Relaxed structures: amorphous Hf45Zr37Sc18 oxide

A learned potential made each cell by melting and quenching, and DFT then relaxed it at 0 K.

A cell of the glass, with its volume free (Hf16O67Sc6Zr13), relaxed in r2SCAN+rVV10:
102
Lattice="10.7365 0 0 0 10.7365 0 0 0 10.7365" pbc="T T T"
O 6.845 2.813 0.032
O 7.855 6.294 0.019
O 9.3 9.241 0.221
O 4.133 2.246 0.318
O 9.337 3.782 0.342
O 5.161 7.734 0.301
O 3.985 10.146 0.446
Sc 2.442 1.008 0.528
O 4.955 4.943 0.496
Zr 10.255 0.194 1.096
Hf 5.52 0.814 1.241
Zr 0.432 3.803 1.279
O 2.35 7.795 1.316
Hf 6.363 6.271 1.387
O 2.095 5.227 1.575
Zr 8.013 2.868 1.673
Hf 3.86 3.843 1.778
Hf 4.154 8.564 1.825
O 7.447 0.857 1.921
O 10.381 7.206 1.99
O 1.326 0.254 2.166
O 10.055 2.08 2.201
O 2.191 2.711 2.18
O 7.195 4.682 2.258
O 5.496 2.627 2.366
O 5.651 9.709 2.523
O 4.9 6.793 2.682
O 3.887 0.628 2.796
O 7.74 7.124 2.817
O 9.453 10.135 2.817
Zr 1.452 6.999 2.942
O 9.974 4.533 3.032
Hf 9.256 8.275 3.562
Hf 2.191 1.284 3.653
O 4.16 4.462 3.659
O 3.12 8.23 3.746
O 7.912 2.69 3.781
Hf 8.069 0.501 3.89
Zr 8.247 5.379 3.934
O 0.556 8.454 4.152
O 6.154 0.839 4.362
Zr 5.57 3.029 4.362
Sc 9.878 2.991 4.418
O 2.142 5.815 4.445
Hf 4.761 10.159 4.399
Hf 4.233 6.505 4.595
O 1.101 2.715 4.718
O 8.025 9.381 4.806
O 6.403 5.028 4.915
O 9.446 6.794 4.915
O 5.413 8.258 4.973
O 3.662 2.35 5.126
O 2.77 10.546 5.051
O 9.492 1.123 5.314
Hf 2.34 4.06 5.684
O 8.936 4.328 5.677
Hf 1.78 8.764 5.691
O 6.533 2.666 6.098
O 4.03 5.083 6.227
O 3.265 7.535 6.274
Sc 6.865 8.51 6.28
O 4.941 0.049 6.397
O 7.612 6.658 6.778
Hf 7.192 4.481 6.853
Sc 9.969 6.373 6.943
O 1.25 10.63 6.946
O 0.923 4.992 6.991
O 0.612 7.959 7.042
Zr 3.193 0.903 7.072
Zr 10.183 0.915 7.223
O 2.198 2.745 7.347
Zr 6.285 1.201 7.517
O 7.131 10.001 7.562
Zr 4.023 6.407 7.847
O 5.502 7.858 7.921
O 8.312 1.281 8.094
O 4.53 1.952 8.255
O 10.386 2.629 8.306
O 8.626 4.787 8.307
O 6.766 3.115 8.397
O 5.76 5.33 8.391
O 9.949 10.051 8.371
O 3.29 10.17 8.505
Hf 1.213 3.86 8.738
O 9.237 7.292 8.707
Sc 1.229 9.381 8.801
Zr 7.246 6.808 8.85
O 2.992 4.994 9.118
O 3.26 7.697 9.247
Hf 8.553 2.962 9.364
Hf 8.197 10.241 9.418
Hf 4.957 9.201 9.496
Sc 5.199 3.472 9.628
O 7.032 8.623 9.723
O 6.132 0.238 9.924
O 0.791 7.8 9.976
O 0.49 5.265 10.234
O 1.022 10.687 10.347
O 9.019 1.15 10.512
O 1.357 2.735 10.499
Zr 2.196 6.45 10.491
Zr 9.733 7.285 10.7

A cell of the glass, with its volume free (Hf15O65Sc6Zr13), relaxed in r2SCAN+rVV10:
99
Lattice="10.62 0 0 0 10.62 0 0 0 10.62" pbc="T T T"
Sc 9.513 8.3 0.048
Zr 0.798 0.262 0.056
O 3.467 4.603 0.144
O 0.991 4.037 0.198
O 8.23 4.111 0.505
O 7.563 9.187 0.463
O 4.62 2.116 0.637
O 8.825 6.488 0.578
O 6.043 6.329 0.66
Hf 6.748 2.535 0.836
Zr 2.674 2.89 1.015
Hf 2.754 8.311 1.164
Sc 5.806 8.313 1.202
O 9.866 9.931 1.24
O 8.675 1.701 1.338
O 4.327 9.89 1.501
O 0.958 1.678 1.603
Zr 4.427 5.518 1.672
O 1.984 6.433 1.683
O 1.569 9.749 1.72
O 5.834 3.969 2.151
Zr 8.198 10.407 2.208
O 6.518 1.194 2.393
Hf 8.767 5.586 2.365
O 4.251 7.39 2.436
O 10.544 4.436 2.594
O 2.827 4.23 2.676
O 3.362 1.623 2.802
Zr 9.934 2.492 2.765
O 6.451 9.227 2.84
Sc 1.895 0.33 3.148
O 7.279 6.572 3.207
O 8.292 3.757 3.385
Hf 1.294 5.642 3.426
Hf 5.088 0.186 3.451
O 10.11 6.786 3.451
O 8.928 1.12 3.889
O 8.752 9.263 3.971
O 0.951 2.016 4.075
Zr 6.406 3.426 4.163
O 3.508 9.767 4.158
Zr 3.216 3.024 4.388
O 5.068 1.946 4.527
Zr 7.014 8.016 4.529
O 4.691 4.487 4.596
O 1.721 7.306 4.604
O 0.949 9.92 4.622
Zr 10.355 8.321 4.93
O 1.857 4.547 5.08
O 6.371 10.144 5.071
O 5.312 7.285 5.278
Zr 3.465 8.109 5.344
Hf 8.07 0.398 5.579
O 7.042 4.758 5.718
Hf 0.732 0.927 5.805
O 2.661 1.783 5.938
O 8.525 7.564 5.89
O 7.251 2.271 5.986
O 10.076 5.161 6.285
O 9.883 2.148 6.392
O 9.772 10.187 6.362
Zr 5.186 5.23 6.533
O 3.439 6.201 6.462
Hf 8.64 3.775 6.623
O 0.393 7.661 6.93
Zr 1.502 5.473 6.959
O 3.152 8.824 7.193
O 4.861 3.353 7.284
Hf 9.292 6.743 7.557
O 5.971 8.56 7.626
O 7.632 0.344 7.701
O 1.296 0.7 7.754
Hf 2.894 2.072 7.913
O 2.084 3.887 7.982
O 8.151 5.181 8.148
Sc 9.665 0.932 8.196
Hf 6.334 2.121 8.164
O 4.587 0.986 8.299
O 8.443 2.737 8.39
O 5.543 6.032 8.45
O 2.34 6.776 8.489
Sc 1.417 8.732 8.458
Hf 4.359 7.692 8.553
O 0.086 5.551 8.829
O 8.37 7.901 8.916
Hf 7.028 9.47 8.965
O 10.315 9.796 9.244
O 6.249 3.576 9.648
O 10.422 1.823 9.77
Sc 9.905 3.754 9.844
Hf 7.073 5.407 9.863
O 5.243 9.064 9.897
O 6.517 0.922 9.969
O 2.53 1.564 9.992
O 2.584 9.652 9.957
Hf 1.768 5.838 10.214
Zr 4.336 0.373 10.311
O 0.906 7.746 10.429
O 3.709 7.116 10.477

A cell of the glass, with its volume free (Hf15O63Sc6Zr12), relaxed in r2SCAN+rVV10:
96
Lattice="10.2591 0 0 0 10.2591 0 0 0 10.2591" pbc="T T T"
O 0.241 1.193 0.287
O 7.961 0.688 0.544
Hf 9.115 2.699 0.458
O 0.927 9.141 0.606
O 0.556 6.346 0.739
Sc 1.378 4.381 0.849
O 5.444 6.37 0.839
O 7.245 3.27 0.859
O 8.761 7.738 1.133
Zr 5.974 1.601 1.276
O 2.999 5.477 1.293
Zr 2.16 7.579 1.328
Hf 6.712 7.889 1.272
Hf 9.385 9.741 1.382
Zr 1.981 0.738 1.543
O 5.615 9.688 1.451
O 3.956 1.626 1.649
O 3.203 9.387 1.652
O 9.715 4.276 1.771
O 1.67 2.797 2.144
O 5.231 3.782 2.329
O 7.435 5.706 2.258
O 9.036 2.195 2.621
Zr 9.429 6.198 2.565
O 0.328 0.184 2.836
Zr 5.047 5.781 2.817
O 8.007 9.391 2.868
Hf 7.295 3.787 3.023
O 3.495 7.236 2.971
O 6.661 1.791 3.14
O 0.928 7.822 3.118
O 5.956 7.69 3.161
Zr 3.596 2.849 3.317
Sc 4.234 9.173 3.516
Hf 0.253 3.266 3.746
O 0.78 5.309 3.661
O 2.68 0.507 3.842
Sc 8.399 0.876 4.048
O 3.587 4.901 4.052
O 8.771 4.265 4.333
O 8.631 6.867 4.299
Hf 2.225 6.496 4.418
O 6.11 4.855 4.528
Hf 1.045 9.433 4.501
O 2.039 3.013 4.62
O 5.775 9.997 4.592
Zr 7.223 8.306 4.738
O 4.603 2.564 5.018
O 2.874 8.461 5.033
O 10.103 1.711 5.081
O 9.149 9.455 5.165
O 5.656 7.468 5.729
O 7.614 1.736 5.789
O 0.687 7.481 5.764
Hf 9.115 5.652 5.948
Hf 4.682 4.555 6.009
Zr 5.687 1.106 6.077
Sc 2.24 1.698 6.064
O 0.232 4.109 6.215
O 3.122 6.076 6.175
O 1.352 10.01 6.472
O 8.054 7.412 6.685
Zr 9.206 2.449 6.86
O 8.007 4.349 6.988
Hf 9.67 8.754 7.027
O 3.886 1.004 7.1
O 3.124 3.563 7.079
O 6.659 9.733 7.138
Zr 2.545 7.856 7.166
O 5.638 3.065 7.327
Hf 6.113 7.699 7.621
O 9.326 0.437 7.746
O 1.037 2.158 7.725
O 10.127 6.095 7.761
Zr 1.368 4.428 7.944
O 5.397 5.711 7.937
O 4.235 8.604 7.929
O 1.001 8.489 8.363
O 2.458 6.079 8.538
Sc 0.985 0.348 8.748
Zr 3.989 2.383 8.673
Hf 6.894 4.153 8.729
Sc 7.531 0.15 8.845
O 8.124 2.453 8.789
O 8.751 8.618 8.942
O 7.794 5.832 9.439
O 5.519 0.996 9.46
O 0.038 3.993 9.537
Hf 9.477 6.819 9.492
O 2.639 3.739 9.603
O 6.257 8.562 9.595
O 2.828 0.662 9.663
O 5.132 3.783 9.732
Hf 4.015 5.551 9.769
Hf 4.366 9.482 9.99
O 3.535 7.649 10.124

A cell of the glass, with its volume free (Hf15O63Sc6Zr12), relaxed in r2SCAN+rVV10:
96
Lattice="10.4939 0 0 0 10.4939 0 0 0 10.4939" pbc="T T T"
O 2.969 2 0.086
Sc 8.361 4.396 0.309
O 1.741 4.423 0.497
O 6.371 10.327 0.538
O 8.906 0.032 0.748
O 1.435 7.191 0.68
O 8.014 2.392 0.792
O 9.466 5.853 0.817
O 0.496 1.802 0.932
O 3.738 10.344 1.25
O 4.619 4.25 1.402
O 4.001 7.68 1.366
O 1.191 9.76 1.386
O 6.753 7.425 1.591
Zr 6.243 3.017 1.766
O 7.098 4.852 1.828
O 9.36 8.29 1.786
Hf 7.498 9.26 1.941
Zr 2.196 1.123 1.953
Sc 5.213 6.162 2.086
Zr 9.458 1.467 2.296
Sc 8.501 6.486 2.425
Zr 1.351 4.559 2.513
Hf 0.753 8.01 2.462
O 10.022 3.514 2.569
Hf 4.137 9.106 2.854
O 2.538 2.932 3.031
O 0.207 6.18 3.083
O 5.212 2.103 3.181
O 5.919 9.995 3.223
O 8.339 0.007 3.386
O 7.823 2.492 3.435
O 3.031 5.49 3.354
O 0.576 0.964 3.496
O 3.123 0.227 3.664
O 7.743 7.952 3.841
O 2.451 8.253 3.801
O 4.996 7.559 3.952
O 5.486 5.164 4.079
Zr 4.142 3.664 4.234
O 0.075 8.958 4.2
O 8.177 5.577 4.272
Zr 6.575 1.046 4.421
Zr 9.186 3.924 4.405
Hf 1.58 10.189 4.819
O 0.602 4.148 5.034
Zr 3.345 6.653 5.01
Hf 6.633 6.655 5.109
Hf 8.797 9.093 5.082
O 5.561 2.739 5.582
O 3.275 4.594 5.836
O 8.494 0.426 5.869
O 5.634 0.306 6.08
O 8.701 3.015 6.085
O 1.638 6.632 6.074
O 1.525 1.187 6.246
O 6.957 8.515 6.212
O 3.267 9.32 6.358
O 4.879 6.925 6.54
O 9.277 7.791 6.567
O 7.228 5.473 6.732
O 0.546 9.608 6.719
Hf 1.45 4.577 6.797
Zr 9.952 1.129 7.087
Hf 5.242 9.119 7.189
Zr 5.672 2.056 7.446
Hf 0.602 7.644 7.502
O 0.125 2.996 7.603
O 10.267 5.581 7.649
Hf 8.716 4.217 7.746
Hf 2.336 10.441 7.786
Sc 8.162 8.378 8.132
O 3.862 1.269 8.188
Zr 5.814 5.862 8.234
O 7.693 2.395 8.346
O 5.085 3.881 8.283
O 6.155 0.206 8.532
O 2.382 3.773 8.537
O 6.306 7.831 8.614
O 8.909 10.296 8.617
O 1.931 6.465 8.681
O 0.748 0.816 8.894
O 1.594 8.914 8.975
O 4.004 9.25 9.018
O 7.469 5.119 9.196
O 9.794 7.776 9.209
Zr 1.018 2.722 9.64
O 9.881 3.95 9.641
O 4.31 5.937 9.744
Hf 7.651 0.923 9.822
Sc 0.373 5.878 9.944
Hf 3.895 3.849 9.977
Hf 3.04 7.59 10.003
Hf 4.596 0.482 10.093
Sc 10.488 9.547 10.208
O 5.563 2.312 10.347

A cell of the glass, with its volume free (Hf15O65Sc6Zr13), relaxed in r2SCAN+rVV10:
99
Lattice="10.5791 0 0 0 10.5791 0 0 0 10.5791" pbc="T T T"
Zr 5.71 3.708 0.048
O 0.305 10.295 0.148
Hf 1.996 6.491 0.32
O 7.016 9.059 0.253
O 0.696 2.557 0.391
Zr 5.175 8.131 0.446
O 4.813 10.255 0.48
Sc 9.491 8.724 0.772
O 3.874 5.273 0.937
O 3.115 8.049 0.978
Hf 6.861 0.442 1.067
Hf 2.511 3.365 1.138
Hf 2.333 10.033 1.18
O 6.841 4.854 1.342
O 0.535 7.592 1.29
Hf 10.068 1.225 1.415
O 8.258 2.069 1.359
O 8.536 6.94 1.362
O 2.922 1.363 1.671
O 1.396 5.128 1.807
O 5.77 2.218 2.006
O 8.681 10.123 2.104
O 5.631 7.064 2.211
O 0.787 10.513 2.524
Sc 7.427 3.271 2.648
Zr 0.066 6.279 2.839
O 3.626 3.539 2.853
Zr 4.415 5.357 2.92
Hf 7.44 6.322 2.941
O 3.509 9.778 2.875
O 6.224 10.402 2.933
O 8.998 4.848 2.963
O 10.447 2.327 3.092
Hf 4.375 1.196 3.211
O 6.214 4.756 3.799
O 9.274 7.66 3.8
O 1.351 7.652 3.9
Hf 7.745 9.451 3.866
Hf 0.784 0.938 4.281
O 2.587 1.679 4.367
O 3.475 6.34 4.399
O 7.914 2.528 4.486
O 6.921 7.65 4.499
Zr 3.202 8.634 4.478
Sc 9.768 3.718 4.605
O 0.602 5.146 4.565
O 9.574 10.256 4.747
O 5.136 2.38 4.957
O 4.4 10.511 5.037
O 1.709 9.833 5.187
Zr 0.112 8.518 5.265
O 8.302 4.896 5.497
O 7.112 10.327 5.531
O 10.358 2.041 5.729
Hf 6.539 3.676 5.702
Zr 2.142 5.537 5.855
Hf 8.559 1.091 6.041
Zr 3.612 1.636 6.143
O 2.893 3.699 6.254
Zr 7.732 6.64 6.292
O 4.031 8.185 6.37
O 5.992 5.466 6.554
O 1.307 7.365 6.59
Sc 5.426 9.662 6.611
O 9.358 7.845 6.65
O 7.441 2.469 7.05
O 6.63 8.065 7.445
O 3.674 0.004 7.482
O 0.585 4.971 7.492
O 3.273 5.856 7.61
O 0.834 9.772 7.644
O 8.797 0.072 7.714
O 4.657 2.378 7.756
Sc 2.557 8.701 7.905
O 8.45 5.957 8.096
Zr 5.109 6.615 8.09
Hf 10.429 6.828 8.155
O 1.821 2.321 8.331
Zr 3.35 3.885 8.325
O 6.1 10.476 8.395
O 9.849 2.172 8.787
Hf 7.746 9.343 8.833
Hf 0.714 0.636 8.899
Sc 7.874 1.941 8.971
O 5.062 4.753 9.036
Hf 0.336 3.792 9.133
O 4.2 8.119 9.141
O 1.458 7.456 9.224
Zr 4.416 0.809 9.291
O 9.186 8.01 9.479
O 7.602 3.88 9.69
O 2.537 10.547 9.748
O 2.09 4.581 9.882
O 6.319 6.798 9.853
O 10.182 5.496 9.97
O 6.18 1.769 10.11
Zr 8.104 5.811 10.148
O 8.414 0.289 10.161
O 3.835 2.741 10.236

A cell of the glass, with its volume free (Hf15O63Sc6Zr12), relaxed in r2SCAN+rVV10:
96
Lattice="10.605 0 0 0 10.605 0 0 0 10.605" pbc="T T T"
O 3.256 4.976 0.036
O 4.416 8.324 0.231
Hf 2.852 0.854 0.471
Hf 6.741 1.429 0.529
O 8.714 0.767 0.576
Sc 9.99 2.517 0.577
O 1.979 7.149 0.744
Hf 6.455 8.507 0.903
O 5.858 3.439 0.979
Zr 0.215 5.932 1.028
Zr 7.378 4.807 1.089
Zr 3.974 6.383 1.101
O 6.046 6.379 1.147
O 10.417 8.193 1.079
O 4.655 1.101 1.245
O 1.654 9.891 1.283
O 2.564 2.566 1.554
O 8.301 3.082 1.649
Hf 9.827 10.099 1.659
O 0.373 4.12 2.007
O 9.005 5.808 2.017
O 0.012 1.321 2.203
O 8.024 9.275 2.153
Zr 4.658 2.77 2.511
O 3.919 4.769 2.621
O 6.626 1.229 2.676
Zr 1.549 8.395 2.724
O 5.585 8.821 2.802
O 0.954 6.39 3.009
O 3.367 7.324 2.959
Zr 1.211 2.612 3.202
Sc 8.041 2.431 3.637
O 10.569 9.41 3.578
Hf 6.947 10.117 3.639
O 6.247 3.434 3.814
O 3.259 2.026 3.916
Hf 9.914 5.239 3.884
O 9.728 3.29 4.147
Hf 2.943 5.629 4.15
O 2.675 9.393 4.21
O 8.575 0.534 4.488
Zr 4.485 8.393 4.49
O 1.436 4.278 4.594
O 7.968 5.655 4.615
O 1.041 1.251 4.782
O 4.957 6.465 4.804
O 5.088 10.393 4.965
Sc 6.146 4.884 5.125
O 7.136 8.766 5.14
Zr 2.99 0.572 5.291
O 10.266 6.665 5.278
Hf 10.332 10.447 5.425
O 3.864 4.464 5.57
O 2.449 6.829 5.805
Sc 8.377 7.227 5.84
Hf 2.172 3.692 6.496
O 6.436 1.392 6.661
O 3.309 1.966 6.72
O 4.612 8.372 6.694
O 9.867 8.698 6.681
O 1.55 10.33 6.699
Zr 6.296 9.859 6.792
O 8.564 3.513 6.946
Sc 4.155 6.146 7.037
Hf 0.773 7.108 6.978
O 9.871 0.935 7.069
O 6.048 5.238 7.093
O 0.68 5.145 7.215
O 7.187 8.014 7.515
O 8.795 6.216 7.643
Hf 8.095 1.783 7.834
O 1.054 2.797 7.949
Sc 4.926 1.868 8.042
O 3.14 4.544 8.03
O 7.87 10.322 8.079
O 4.875 10.475 8.149
Hf 0.842 0.794 8.337
Hf 9.686 4.406 8.291
O 2.351 7.749 8.381
Zr 6.905 6.256 8.614
Hf 8.897 8.667 8.628
O 4.969 6.824 8.838
Zr 4.073 8.729 8.79
O 10.568 7.383 9.023
O 6.578 2.128 9.229
O 9.313 2.578 9.276
O 10.376 9.958 9.445
O 2.48 10.128 9.416
O 3.572 2.073 9.546
Zr 2.259 3.616 9.686
O 8.002 4.931 9.814
O 7.736 7.773 10.047
O 0.332 4.562 10.087
Hf 1.233 8.579 10.056
O 1.111 1.719 10.24
O 6.355 10.179 10.576
